Relaxed crystal structures

PN2 (Pa-3), relaxed in r2SCAN:
{"group": "Pa-3", "cell": {"a": 4.724}, "sites": [["P", "4a", 0, 0, 0], ["N", "8c", 0.4146, 0.4146, 0.4146]]}

CrTiP2N6 (C2/c), relaxed in r2SCAN:
{"group": "C2/c", "cell": {"a": 9.348, "b": 8.439, "c": 4.958, "beta": 101.36}, "sites": [["Cr", "4e", 0, 0.893, 0.25], ["Ti", "4e", 0, 0.264, 0.25], ["P", "8f", 0.3, 0.0853, 0.199], ["N", "8f", 0.1199, 0.09, 0.1366], ["N", "8f", 0.3804, 0.2379, 0.3648], ["N", "8f", 0.355, 0.0665, 0.9042]]}

CrSiP2N6 (C2/c), relaxed in r2SCAN:
{"group": "C2/c", "cell": {"a": 8.974, "b": 8.35, "c": 4.868, "beta": 102.09}, "sites": [["Si", "4e", 0, 0.9074, 0.25], ["Cr", "4e", 0, 0.2728, 0.25], ["P", "8f", 0.3024, 0.087, 0.1898], ["N", "8f", 0.1122, 0.082, 0.1204], ["N", "8f", 0.3866, 0.2428, 0.3576], ["N", "8f", 0.3568, 0.0687, 0.8902]]}

CrSiP2N6 (Cm), relaxed in r2SCAN:
{"group": "Cm", "cell": {"a": 12.009, "b": 2.789, "c": 5.397, "beta": 101.54}, "sites": [["P", "2a", 0.088, 0, 0.795], ["P", "2a", 0.9102, 0, 0.2201], ["Cr", "2a", 0.3369, 0, 0.69], ["Si", "2a", 0.658, 0, 0.3102], ["N", "2a", 0.1521, 0, 0.0896], ["N", "2a", 0.8446, 0, 0.9205], ["N", "2a", 0.5129, 0, 0.7496], ["N", "2a", 0.4889, 0, 0.2566], ["N", "2a", 0.1656, 0, 0.5641], ["N", "2a", 0.8201, 0, 0.4063]]}

P3N5 (Pbam), relaxed in r2SCAN:
{"group": "Pbam", "cell": {"a": 7.164, "b": 7.486, "c": 2.711}, "sites": [["P", "2a", 0, 0, 0], ["P", "4h", 0.1461, 0.3486, 0.5], ["N", "4h", 0.3627, 0.4252, 0.5], ["N", "2d", 0, 0.5, 0.5], ["N", "4g", 0.133, 0.2221, 0]]}

P3N5 (C2/c), relaxed in r2SCAN:
{"group": "C2/c", "cell": {"a": 8.931, "b": 4.558, "c": 6.506, "beta": 112.05}, "sites": [["P", "4a", 0, 0, 0], ["P", "8f", 0.131, 0.5129, 0.2164], ["N", "4e", 0, 0.2071, 0.25], ["N", "8f", 0.0799, 0.6622, 0.445], ["N", "8f", 0.1891, 0.1495, 0.6565]]}

CrSiP2N6 (C2/c), relaxed in r2SCAN:
{"group": "C2/c", "cell": {"a": 9.817, "b": 8.233, "c": 5.114, "beta": 113.36}, "sites": [["Si", "4e", 0, 0.899, 0.25], ["Cr", "4e", 0, 0.2704, 0.25], ["P", "8f", 0.2921, 0.0881, 0.2962], ["N", "8f", 0.1087, 0.0882, 0.1461], ["N", "8f", 0.3882, 0.2521, 0.3363], ["N", "8f", 0.3458, 0.9507, 0.1325]]}
